Relaxed structures from a DFT study of an O vacancy holding one H in amorphous In-Ga-Zn oxide (In:Ga:Zn = 1:3:2)

They can include metastable forms and reference structures, such as a clean host or a free molecule. Learned potentials proposed many of the starting structures, and made any amorphous part.

A periodic cell (Ga36HIn12O95Zn24, charge +1), relaxed in HSE06:
168
Lattice="12.808 0 0 0 12.808 0 0 0 12.808" pbc="T T T"
Ga 4.888 7.834 0.044
Zn 3.209 10.599 0.012
O 0.502 2.828 0.169
O 1.544 9.73 0.166
Ga 1.847 7.929 0.272
Ga 4.864 4.757 0.401
O 10.502 1.614 0.536
O 7.821 12.518 0.597
O 7.805 2.243 0.749
O 9.989 4.498 0.723
O 10.348 7.869 0.766
O 4.769 9.535 0.801
In 1.615 1.001 0.872
Ga 8.132 10.795 0.92
O 5.099 0.322 1.139
O 5.124 6.422 1.241
O 12.085 10.674 1.449
O 2.625 12 1.431
Ga 6.804 0.904 1.534
In 10.893 12.438 1.528
O 5.447 3.516 1.642
Zn 9.652 6.136 1.624
O 7.955 7.032 1.667
Ga 10.096 2.948 1.769
Ga 0.51 3.59 1.937
O 2.459 7.748 2.009
O 2.123 2.622 2.139
O 0.092 0.313 2.236
O 9.524 10.829 2.152
In 10.92 9.173 2.333
O 7.078 10.266 2.329
Zn 0.932 11.283 2.271
Ga 4.059 12.42 2.507
Ga 6.448 6.7 2.578
Ga 5.367 9.605 2.611
O 0.818 5.211 2.67
O 11.725 3.067 2.761
In 3.924 3.029 2.996
Zn 6.992 3.464 3.039
Zn 2.555 6.038 2.994
O 12.47 8.012 2.964
O 10.21 0.69 3.199
O 8.916 3.046 3.251
Ga 1.393 8.49 3.314
O 6.95 0.97 3.357
O 10.429 5.893 3.388
O 5.721 8.067 3.519
O 4.491 10.953 3.483
O 3.779 0.984 3.73
O 3.861 4.949 3.763
O 1.394 10.221 3.797
Ga 8.326 10.358 3.758
O 6.79 5.427 3.912
H 9.947 6.549 3.897
O 9.572 8.976 3.944
In 12.129 1.202 4.009
Ga 8.652 1.037 4.08
In 12.465 6.246 4.145
O 5.569 3.046 4.491
Zn 10.283 3.966 4.576
O 1.695 7.153 4.59
O 8.696 11.938 4.893
Zn 5.477 1.166 5.017
O 1.045 1.937 4.972
Ga 5.237 4.839 5.048
O 12.105 12.028 4.954
Ga 2.553 1.025 5.243
O 7.178 9.911 5.208
Ga 0.773 11.048 5.35
Ga 8.226 5.401 5.362
O 11.928 4.817 5.541
O 2.321 12.034 5.548
O 11.147 2.32 5.556
O 11.438 7.626 5.647
Zn 6.084 8.366 5.607
O 4.169 8.861 5.576
Ga 9.769 8.389 5.663
In 4.063 10.851 5.679
O 8.371 1.579 5.867
Zn 10.501 11.632 5.883
O 5.653 12.273 5.949
O 8.328 7.236 5.992
Zn 0.241 3.314 6.135
Ga 7.29 11.486 6.144
In 2.982 7.29 6.263
O 3.878 1.433 6.432
O 6.752 4.7 6.416
O 4.394 5.723 6.456
O 0.565 9.894 6.729
O 9.942 9.933 6.692
Ga 10.015 1.68 6.806
Zn 7.588 3.042 6.824
Ga 12.58 8.233 6.901
O 1.818 3.751 7.23
Zn 10.712 4.956 7.173
O 1.077 7.005 7.325
O 10.552 0.096 7.505
O 6.37 7.918 7.566
Ga 4.021 0.223 7.819
O 9.462 3.036 7.933
O 3.748 11.225 7.867
O 7.699 11.336 7.936
O 9.889 6.435 8.033
Ga 8.069 7.161 7.97
Zn 0.964 5.241 8.119
O 3.387 8.041 8.146
O 12.126 4.104 8.195
In 5.516 5.063 8.178
Ga 9.143 10.268 8.312
Ga 2.472 2.807 8.607
O 11.931 8.648 8.586
O 6.865 3.087 8.702
Zn 0.288 10.307 8.724
O 2.613 0.978 8.812
Ga 5.043 7.974 8.825
O 5.42 0.611 8.922
O 4.165 3.526 9.02
O 7.332 5.86 9.077
O 8.902 8.592 9.07
Ga 10.563 7.63 9.243
Zn 1.77 7.804 9.187
Ga 11.162 12.737 9.247
O 0.063 12.089 9.353
Ga 8.527 2.627 9.465
Ga 3.459 10.36 9.496
Zn 7.024 12.411 9.463
Ga 5.433 2.313 9.575
O 10.056 11.202 9.636
Ga 12.177 3.181 9.743
O 1.79 9.638 9.73
O 4.937 6.351 9.797
O 1.548 5.987 9.912
O 4.993 9.434 9.914
O 8.452 0.875 10.046
O 1.215 2.906 10.069
O 11.357 1.557 10.174
In 1.667 0.172 10.478
Zn 3.313 5.91 10.832
Ga 6.876 6.195 10.846
O 11.135 6.899 10.791
O 3.318 11.579 11.023
O 8.792 3.336 11.116
O 11.549 4.291 11.087
Zn 0.016 5.772 11.067
Zn 6.39 9.839 11.199
O 6.325 11.72 11.151
O 5.76 1.995 11.326
Ga 10.001 10.59 11.386
O 11.551 9.642 11.544
O 8.636 6.204 11.575
Ga 9.834 4.784 11.688
In 4.795 0.219 11.788
Zn 2.159 3.178 11.822
O 6.438 7.882 11.778
O 2.874 1.304 11.941
O 6.111 4.864 11.857
O 3.305 7.546 12.003
In 8.894 0.972 12.083
Zn 11.99 1.626 12.098
Zn 7.027 3.257 12.168
Ga 11.585 7.947 12.227
O 8.462 9.798 12.181
O 0.405 12.767 12.163
O 3.27 4.629 12.324
O 10.268 12.13 12.284
Zn 0.06 10.819 12.379
O 0.342 7.049 12.553
Zn 8.354 7.792 12.724

A periodic cell (Ga36HIn12O95Zn24, charge +1), relaxed in r2SCAN:
168
Lattice="12.808 0 0 0 12.808 0 0 0 12.808" pbc="T T T"
Ga 4.881 7.821 0.031
Zn 3.206 10.578 0.02
O 0.509 2.814 0.173
O 1.529 9.725 0.215
Ga 1.841 7.914 0.284
Ga 4.873 4.721 0.391
O 10.52 1.621 0.491
O 7.842 12.627 0.521
O 9.977 4.566 0.736
O 7.943 2.362 0.831
O 10.327 7.829 0.781
O 4.747 9.515 0.805
In 1.654 0.997 0.882
Ga 8.07 10.877 0.854
O 5.14 0.337 1.168
O 5.108 6.397 1.221
O 12.072 10.688 1.428
O 2.667 11.992 1.442
Ga 6.84 0.998 1.51
In 10.888 12.466 1.489
O 5.479 3.493 1.645
Ga 9.939 2.944 1.669
O 7.936 7.037 1.667
Zn 9.648 6.148 1.79
Ga 0.464 3.576 1.936
O 2.422 7.698 2.026
O 9.475 10.892 2.084
O 0.121 0.291 2.232
O 2.107 2.644 2.157
Zn 0.953 11.245 2.236
In 10.87 9.214 2.296
O 7.033 10.36 2.291
Ga 4.1 12.436 2.534
Ga 6.419 6.685 2.555
Ga 5.355 9.617 2.604
O 11.658 3.026 2.735
O 0.694 5.198 2.707
O 12.401 7.992 2.914
In 3.927 3.028 2.993
Zn 2.439 5.988 3.037
Zn 7.002 3.454 3.075
O 10.231 0.664 3.215
O 6.969 1.037 3.343
O 8.941 3.069 3.28
Ga 1.333 8.452 3.313
O 5.726 8.072 3.501
O 4.49 10.953 3.509
O 10.127 5.858 3.639
O 3.867 4.99 3.719
Ga 8.297 10.453 3.717
O 3.812 0.997 3.762
O 1.372 10.19 3.785
O 6.852 5.454 3.917
O 9.58 9.121 3.939
In 12.174 1.11 4.028
Ga 8.674 1.067 4.082
In 12.274 6.281 4.145
Zn 10.623 3.762 4.34
O 5.56 3.087 4.5
O 1.608 7.13 4.61
Ga 8.691 5.645 4.828
O 8.677 11.993 4.917
O 1.079 1.942 4.958
Ga 5.192 4.858 5.043
O 12.11 11.972 4.98
Zn 5.515 1.242 5.108
O 7.133 9.955 5.157
Ga 2.583 1.027 5.271
Ga 0.795 11.008 5.362
Zn 6.067 8.378 5.529
O 4.147 8.846 5.545
O 2.326 12.031 5.545
O 11.235 2.232 5.62
O 11.912 4.775 5.552
Ga 9.8 8.437 5.605
O 11.462 7.668 5.656
In 4.076 10.85 5.694
O 8.413 1.738 5.815
O 8.413 7.221 5.899
Zn 10.485 11.631 5.885
O 5.651 12.325 5.992
Zn 0.245 3.261 6.178
Zn 8.36 3.674 6.209
Ga 7.27 11.496 6.151
In 2.951 7.281 6.251
O 3.893 1.459 6.486
O 6.638 4.638 6.517
H 6.912 5.567 6.499
O 4.361 5.697 6.486
O 9.922 9.945 6.695
Ga 9.996 1.657 6.837
O 0.632 9.864 6.762
Ga 12.605 8.222 6.933
Zn 10.746 4.949 7.181
O 1.826 3.713 7.252
O 1.076 6.973 7.373
O 6.406 7.883 7.448
O 10.51 0.065 7.526
Ga 4.029 0.224 7.864
O 9.456 3.1 7.908
Ga 8.11 7.157 7.93
O 3.786 11.212 7.872
O 7.652 11.318 7.946
O 9.914 6.427 8.026
Zn 0.982 5.204 8.143
O 3.396 8.06 8.132
O 12.136 4.076 8.21
In 5.421 4.889 8.303
Ga 9.109 10.258 8.312
Ga 2.402 2.732 8.646
O 11.926 8.648 8.607
Ga 5.083 7.92 8.739
O 2.512 0.895 8.755
Zn 0.295 10.278 8.758
O 6.691 3.199 8.907
O 7.311 5.89 9.029
O 5.305 0.589 9.136
O 8.889 8.574 9.067
O 4.026 3.462 9.232
Zn 1.805 7.771 9.217
Ga 10.563 7.621 9.263
Ga 11.129 12.701 9.271
Ga 8.394 2.714 9.38
O 0.024 12.036 9.404
Ga 3.496 10.298 9.48
Zn 7.001 12.409 9.467
O 10.015 11.179 9.641
Ga 5.374 2.309 9.795
Ga 12.125 3.146 9.759
O 4.916 6.335 9.79
O 5.062 9.388 9.839
O 1.81 9.607 9.755
O 8.403 0.926 9.933
O 1.558 5.951 9.928
O 1.154 2.821 10.105
O 11.302 1.523 10.2
In 1.675 0.116 10.49
Ga 6.87 6.192 10.812
O 11.123 6.852 10.805
Zn 3.313 5.885 10.852
O 3.342 11.515 11.03
O 8.826 3.324 11.084
O 11.553 4.266 11.117
Zn 0.026 5.731 11.076
Zn 6.428 9.78 11.157
O 6.381 11.656 11.167
Ga 9.994 10.562 11.389
O 5.834 1.951 11.518
O 8.618 6.21 11.543
O 11.545 9.602 11.547
Ga 9.839 4.815 11.685
In 4.83 0.143 11.812
Zn 2.162 3.16 11.805
O 6.101 4.837 11.816
O 6.436 7.861 11.774
O 2.903 1.284 11.922
In 8.952 1.021 11.954
O 3.291 7.547 11.989
Zn 12.033 1.61 12.086
Zn 7.115 3.305 12.207
Ga 11.575 7.905 12.249
O 8.453 9.785 12.182
O 10.288 12.139 12.219
O 0.421 12.742 12.187
O 3.259 4.607 12.343
Zn 0.05 10.801 12.363
O 0.345 7.019 12.551
Zn 8.361 7.769 12.735

A periodic cell (Ga36HIn12O95Zn24, charge +1), relaxed in HSE06:
168
Lattice="12.808 0 0 0 12.808 0 0 0 12.808" pbc="T T T"
Ga 4.883 7.817 0.043
Zn 3.204 10.575 0.026
O 0.502 2.803 0.185
O 1.531 9.722 0.215
Ga 1.835 7.913 0.289
Ga 4.879 4.728 0.396
O 10.511 1.613 0.501
O 7.816 12.593 0.519
O 9.972 4.559 0.745
O 7.914 2.321 0.781
O 10.332 7.835 0.793
O 4.749 9.51 0.812
In 1.638 0.991 0.885
Ga 8.086 10.86 0.869
O 5.133 0.329 1.161
O 5.119 6.398 1.228
O 12.068 10.686 1.444
O 2.658 11.999 1.446
Ga 6.834 0.977 1.503
In 10.889 12.459 1.501
O 5.47 3.497 1.648
Ga 9.97 2.945 1.676
O 7.936 7.035 1.677
Zn 9.646 6.146 1.797
Ga 0.469 3.565 1.946
O 2.398 7.687 2.03
O 2.112 2.637 2.148
O 9.485 10.885 2.092
O 0.112 0.291 2.233
Zn 0.952 11.248 2.243
In 10.878 9.21 2.302
O 7.051 10.337 2.301
Ga 4.095 12.435 2.528
Ga 6.421 6.688 2.566
Ga 5.364 9.62 2.605
O 11.663 3.019 2.738
O 0.682 5.185 2.721
O 12.391 7.986 2.939
In 3.927 3.024 2.983
Zn 6.995 3.441 3.081
Zn 2.424 5.981 3.051
O 10.238 0.654 3.22
O 6.977 1.045 3.329
O 8.939 3.054 3.257
Ga 1.324 8.441 3.319
O 5.722 8.075 3.5
O 4.496 10.958 3.498
O 10.125 5.844 3.646
O 3.806 1 3.749
O 3.85 4.966 3.722
Ga 8.309 10.442 3.726
O 1.355 10.178 3.782
O 6.843 5.453 3.925
O 9.604 9.129 3.946
In 12.17 1.101 4.031
Ga 8.677 1.066 4.072
In 12.267 6.275 4.15
Zn 10.621 3.758 4.344
O 5.55 3.083 4.502
O 1.617 7.132 4.616
Ga 8.692 5.642 4.839
O 1.073 1.926 4.945
O 8.678 11.988 4.909
Ga 5.179 4.851 5.037
O 12.119 11.977 4.985
Zn 5.496 1.237 5.111
Ga 2.575 1.013 5.25
O 7.156 9.947 5.167
Ga 0.797 11.004 5.354
O 11.916 4.776 5.549
Zn 6.062 8.391 5.533
O 4.146 8.867 5.549
O 2.33 12.019 5.524
O 11.239 2.23 5.615
Ga 9.812 8.438 5.61
O 11.467 7.659 5.665
In 4.082 10.861 5.689
O 8.43 1.724 5.806
O 8.432 7.22 5.903
Zn 10.49 11.634 5.883
O 5.659 12.307 5.963
Ga 7.28 11.494 6.146
Zn 0.256 3.263 6.158
Zn 8.331 3.65 6.232
In 2.966 7.289 6.244
O 3.874 1.431 6.47
O 6.623 4.636 6.525
H 6.906 5.557 6.489
O 4.367 5.708 6.472
O 9.935 9.948 6.694
Ga 10.005 1.658 6.832
O 0.625 9.867 6.75
Ga 12.617 8.22 6.927
Zn 10.751 4.958 7.184
O 1.81 3.706 7.259
O 1.091 6.979 7.359
O 6.408 7.876 7.446
O 10.527 0.075 7.527
Ga 4.004 0.23 7.867
O 9.449 3.077 7.913
Ga 8.112 7.166 7.932
O 3.775 11.224 7.867
O 7.675 11.332 7.936
O 9.908 6.431 8.03
Zn 0.981 5.212 8.142
O 3.409 8.062 8.114
O 12.13 4.098 8.229
In 5.428 4.903 8.306
Ga 9.129 10.275 8.308
O 11.936 8.648 8.594
Ga 2.396 2.746 8.658
Ga 5.085 7.913 8.734
Zn 0.315 10.281 8.742
O 2.519 0.913 8.79
O 6.707 3.222 8.922
O 7.299 5.923 9.043
O 8.902 8.59 9.049
O 5.33 0.607 9.068
O 4.04 3.462 9.185
Ga 10.568 7.633 9.248
Zn 1.819 7.776 9.194
Ga 11.157 12.711 9.264
Ga 8.402 2.708 9.393
O 0.045 12.041 9.398
Ga 3.507 10.304 9.471
Zn 7 12.419 9.461
O 10.029 11.196 9.645
O 1.827 9.612 9.738
Ga 5.375 2.306 9.75
Ga 12.134 3.168 9.773
O 4.9 6.332 9.776
O 5.065 9.386 9.822
O 1.554 5.97 9.927
O 8.391 0.936 9.977
O 1.163 2.869 10.111
O 11.335 1.529 10.191
In 1.683 0.099 10.502
Ga 6.885 6.196 10.828
O 11.125 6.886 10.794
Zn 3.306 5.888 10.859
O 3.347 11.519 11.03
O 8.821 3.335 11.085
O 11.546 4.289 11.118
Zn 0.015 5.762 11.069
O 6.345 11.665 11.147
Zn 6.417 9.787 11.15
Ga 9.989 10.577 11.391
O 5.778 1.958 11.483
O 8.63 6.212 11.555
O 11.53 9.614 11.564
Ga 9.831 4.804 11.699
In 4.821 0.151 11.816
Zn 2.163 3.149 11.826
O 6.11 4.853 11.833
O 6.429 7.862 11.777
O 2.885 1.267 11.936
In 8.932 1.007 11.989
O 3.292 7.54 12.011
Zn 12.024 1.593 12.092
Zn 7.087 3.283 12.168
Ga 11.563 7.915 12.249
O 8.454 9.791 12.184
O 10.273 12.141 12.244
O 0.421 12.735 12.185
O 3.274 4.599 12.341
Zn 0.045 10.793 12.38
O 0.332 7.038 12.555
Zn 8.36 7.769 12.745

A periodic cell (Ga36HIn12O95Zn24, charge +1), relaxed in r2SCAN:
168
Lattice="12.808 0 0 0 12.808 0 0 0 12.808" pbc="T T T"
Zn 8.39 7.792 0
O 0.496 2.844 0.194
Ga 1.846 7.955 0.222
O 1.535 9.767 0.157
Ga 4.772 4.731 0.297
O 10.445 1.621 0.529
O 7.945 12.691 0.51
O 4.781 9.655 0.553
O 10.324 7.779 0.828
Ga 8.116 10.91 0.823
In 1.648 1.032 0.883
O 9.898 4.547 0.913
O 5.188 0.254 1.115
O 7.775 2.451 1.103
O 5.037 6.414 1.093
O 5.18 3.342 1.404
O 12.085 10.646 1.441
O 2.642 12.023 1.4
In 10.883 12.421 1.521
Ga 6.853 0.893 1.586
Ga 9.919 2.885 1.8
O 7.914 7.332 1.821
Ga 0.447 3.588 1.979
Zn 9.322 6.043 2.019
O 2.394 7.726 1.975
O 9.489 10.835 2.076
O 0.094 0.292 2.214
O 2.04 2.622 2.238
O 7.02 10.5 2.241
Zn 0.964 11.247 2.217
H 7.041 5.068 2.334
In 10.885 9.154 2.313
Ga 5.318 9.779 2.369
Ga 6.311 6.732 2.476
Ga 4.067 12.487 2.479
O 11.642 3.045 2.786
Zn 7.041 3.496 2.76
O 0.746 5.183 2.793
In 3.899 3.097 2.983
Zn 2.519 6.037 2.975
O 12.395 7.915 2.992
O 10.231 0.604 3.244
O 5.424 8.2 3.15
Ga 1.335 8.444 3.3
O 6.95 0.819 3.418
O 8.931 2.915 3.442
O 4.445 10.996 3.431
O 3.833 1.054 3.706
O 3.902 5.028 3.738
Ga 8.284 10.397 3.688
O 1.356 10.18 3.772
In 12.167 1.124 4.026
O 9.598 5.611 3.964
O 9.6 9.091 3.962
Ga 8.665 1.024 4.125
In 12.456 6.259 4.307
O 5.735 3.177 4.362
Zn 10.536 3.826 4.384
O 6.469 6.329 4.381
O 1.698 7.128 4.604
Zn 5.549 1.203 4.943
O 8.69 11.89 4.918
O 1.061 1.914 5.008
Ga 5.317 4.916 5.011
O 12.137 11.996 4.99
Ga 8.156 5.893 5.067
O 7.08 9.861 5.09
Ga 2.607 1.038 5.228
Zn 6.008 8.224 5.197
Ga 0.823 11.03 5.352
O 2.378 12.031 5.479
O 11.199 2.27 5.598
O 11.847 4.777 5.625
Ga 9.907 8.464 5.636
O 4.183 8.77 5.595
In 4.106 10.785 5.612
O 11.556 7.681 5.676
O 8.395 1.51 5.944
Zn 10.499 11.649 5.878
O 5.648 12.276 5.952
O 8.547 7.349 6.124
Ga 7.254 11.401 6.115
Zn 0.225 3.236 6.217
O 7.177 4.792 6.257
In 3.031 7.172 6.283
O 3.974 1.486 6.371
O 4.451 5.529 6.52
Zn 7.631 3.056 6.695
O 10.054 9.958 6.731
O 0.676 9.9 6.769
Ga 10.04 1.676 6.859
Ga 12.683 8.246 6.961
O 1.842 3.732 7.227
O 1.109 6.934 7.322
Zn 10.765 4.865 7.357
O 10.589 0.092 7.529
O 6.395 7.685 7.556
Ga 4.131 0.21 7.724
O 3.803 11.209 7.803
O 9.522 3.135 7.91
O 7.682 11.249 7.908
Ga 8.146 7.109 8.012
O 9.981 6.373 8.119
In 5.679 5.102 8.178
Zn 1.002 5.196 8.162
O 3.422 7.879 8.184
O 12.206 3.99 8.267
Ga 9.159 10.235 8.307
Ga 2.533 2.772 8.582
O 6.852 3.138 8.598
O 2.674 0.939 8.711
O 12.038 8.627 8.656
Zn 0.351 10.336 8.746
Ga 5.106 7.959 8.81
O 5.463 0.62 8.909
O 4.175 3.532 9.084
O 8.965 8.563 9.091
O 7.479 5.767 9.157
Zn 1.795 7.792 9.23
Ga 10.637 7.62 9.285
Ga 11.163 12.714 9.276
Ga 8.508 2.754 9.432
O 0.078 12.1 9.383
Zn 7.064 12.402 9.403
Ga 3.518 10.394 9.454
Ga 5.472 2.328 9.575
O 10.047 11.19 9.637
O 1.863 9.637 9.71
Ga 12.178 3.117 9.847
O 5.036 6.345 9.843
O 8.49 0.935 9.854
O 1.522 5.963 9.925
O 5.053 9.454 9.856
O 1.218 2.725 10.085
O 11.29 1.518 10.269
In 1.697 0.268 10.443
Zn 3.341 5.933 10.743
O 11.116 6.846 10.848
Ga 6.883 6.165 10.89
O 3.359 11.634 10.95
Zn 0.012 5.742 11.109
O 6.425 11.722 11.126
O 8.807 3.27 11.189
O 11.537 4.25 11.184
Zn 6.416 9.833 11.2
O 5.943 1.941 11.297
Ga 10.023 10.541 11.373
O 11.562 9.583 11.56
O 8.604 6.161 11.71
In 4.867 0.218 11.768
Zn 2.156 3.185 11.799
O 6.1 4.771 11.814
Ga 9.825 4.78 11.84
O 6.474 7.884 11.773
In 9.034 0.972 11.865
O 3.27 7.61 11.894
O 2.941 1.341 11.95
Zn 12.016 1.596 12.177
O 3.163 4.698 12.236
O 8.469 9.811 12.163
O 10.356 12.117 12.219
O 0.448 12.782 12.162
Zn 7.033 3.217 12.32
Ga 11.558 7.891 12.298
Zn 0.038 10.841 12.352
O 0.347 7.029 12.572
Zn 3.175 10.659 12.698
Ga 4.862 7.87 12.751

A periodic cell (Ga36HIn12O95Zn24, charge +1), relaxed in HSE06:
168
Lattice="12.808 0 0 0 12.808 0 0 0 12.808" pbc="T T T"
Zn 8.458 7.746 0.022
O 0.48 2.83 0.193
Ga 1.854 7.956 0.229
O 1.553 9.765 0.165
Ga 4.794 4.774 0.327
O 10.461 1.586 0.54
O 7.889 12.609 0.497
O 4.779 9.639 0.617
O 10.334 7.948 0.703
Ga 8.142 10.853 0.834
In 1.623 1.018 0.875
O 9.897 4.488 0.932
O 7.748 2.348 1.007
O 5.156 0.255 1.114
O 5.078 6.447 1.147
O 5.207 3.396 1.442
O 12.086 10.624 1.438
O 2.628 12.028 1.403
In 10.898 12.388 1.53
Ga 6.841 0.83 1.577
Ga 9.992 2.836 1.813
O 7.925 7.301 1.839
Ga 0.454 3.574 1.973
O 2.371 7.706 1.984
Zn 8.978 5.709 2.129
O 9.501 10.827 2.086
O 0.095 0.279 2.214
O 2.05 2.617 2.199
Zn 0.959 11.232 2.214
H 7.276 4.968 2.253
In 10.876 9.122 2.296
O 7.045 10.463 2.258
Ga 5.327 9.8 2.422
Ga 6.3 6.854 2.526
Ga 4.042 12.493 2.479
Zn 7.041 3.42 2.736
O 11.67 3.017 2.8
O 0.717 5.171 2.786
In 3.892 3.079 2.965
Zn 2.481 6.017 2.984
O 12.379 7.906 3.012
O 10.252 0.577 3.247
O 5.45 8.262 3.279
Ga 1.317 8.434 3.301
O 6.956 0.826 3.404
O 8.948 2.855 3.39
O 4.448 11.029 3.446
O 3.815 1.06 3.7
Ga 8.299 10.394 3.706
O 3.827 4.974 3.76
O 1.35 10.168 3.768
In 12.175 1.104 4.027
O 9.53 5.508 4.048
O 9.615 9.095 3.959
Ga 8.676 1.012 4.113
O 6.452 6.211 4.309
In 12.457 6.253 4.306
O 5.718 3.165 4.352
Zn 10.539 3.792 4.399
O 1.687 7.128 4.608
Zn 5.538 1.201 4.933
O 8.695 11.907 4.916
O 1.063 1.907 4.986
Ga 5.259 4.888 4.995
O 12.152 11.998 4.997
Ga 8.096 5.851 5.114
O 7.112 9.883 5.121
Ga 2.599 1.028 5.222
Ga 0.83 11.023 5.341
Zn 6.036 8.266 5.388
O 2.378 12.025 5.475
O 11.215 2.264 5.597
O 11.868 4.777 5.616
Ga 9.891 8.45 5.625
O 4.17 8.806 5.631
In 4.108 10.809 5.625
O 11.533 7.658 5.679
O 8.413 1.547 5.923
Zn 10.51 11.646 5.872
O 5.653 12.278 5.937
O 8.49 7.363 6.088
Ga 7.265 11.429 6.119
Zn 0.25 3.245 6.19
O 7.123 4.784 6.313
In 3.023 7.196 6.275
O 3.953 1.472 6.364
O 4.451 5.567 6.506
O 0.672 9.896 6.749
O 10.045 9.953 6.71
Ga 10.048 1.677 6.849
Zn 7.651 3.062 6.761
Ga 12.676 8.252 6.936
O 1.834 3.728 7.239
O 1.107 6.95 7.31
Zn 10.786 4.895 7.352
O 10.593 0.099 7.523
O 6.376 7.763 7.512
Ga 4.129 0.228 7.732
O 3.808 11.234 7.818
O 9.529 3.107 7.93
O 7.704 11.281 7.904
Ga 8.126 7.156 7.988
O 9.954 6.404 8.066
In 5.664 5.097 8.174
Zn 1.013 5.213 8.161
O 3.417 7.875 8.171
O 12.204 4.042 8.292
Ga 9.18 10.268 8.292
Ga 2.537 2.792 8.6
O 12.021 8.649 8.614
O 6.893 3.167 8.654
Zn 0.357 10.341 8.736
O 5.519 0.661 8.823
O 2.712 0.968 8.762
Ga 5.091 7.955 8.799
O 4.203 3.54 9.036
O 7.438 5.852 9.136
O 8.959 8.591 9.053
Ga 10.624 7.64 9.235
Zn 1.792 7.803 9.207
Ga 11.19 12.732 9.262
O 0.105 12.123 9.352
Zn 7.066 12.417 9.408
Ga 5.483 2.331 9.548
Ga 8.543 2.719 9.465
Ga 3.53 10.403 9.462
O 10.062 11.219 9.624
O 1.876 9.647 9.693
O 5.021 6.346 9.819
O 5.055 9.443 9.849
O 8.488 0.925 9.933
Ga 12.198 3.152 9.857
O 1.529 5.982 9.926
O 1.238 2.781 10.091
O 11.332 1.539 10.238
In 1.706 0.258 10.448
Zn 3.339 5.942 10.762
O 11.137 6.901 10.79
Ga 6.901 6.182 10.894
O 3.355 11.633 10.963
Zn 12.804 5.782 11.093
O 6.36 11.728 11.092
O 8.807 3.259 11.209
O 11.532 4.279 11.187
Zn 6.453 9.835 11.165
O 5.871 1.951 11.28
Ga 10.028 10.572 11.362
O 11.597 9.653 11.468
O 8.624 6.132 11.707
In 4.846 0.223 11.777
Zn 2.163 3.186 11.832
O 6.105 4.811 11.837
O 6.487 7.882 11.781
Ga 9.822 4.742 11.873
O 3.298 7.6 11.935
In 8.979 0.971 11.952
O 2.921 1.329 11.962
O 8.463 9.83 12.123
O 0.45 12.777 12.148
Zn 12.003 1.567 12.154
Ga 11.582 7.97 12.215
O 10.333 12.126 12.243
Zn 6.99 3.211 12.29
O 3.193 4.698 12.259
Zn 0.055 10.836 12.355
O 0.345 7.079 12.54
Zn 3.192 10.653 12.721
Ga 4.891 7.883 12.768
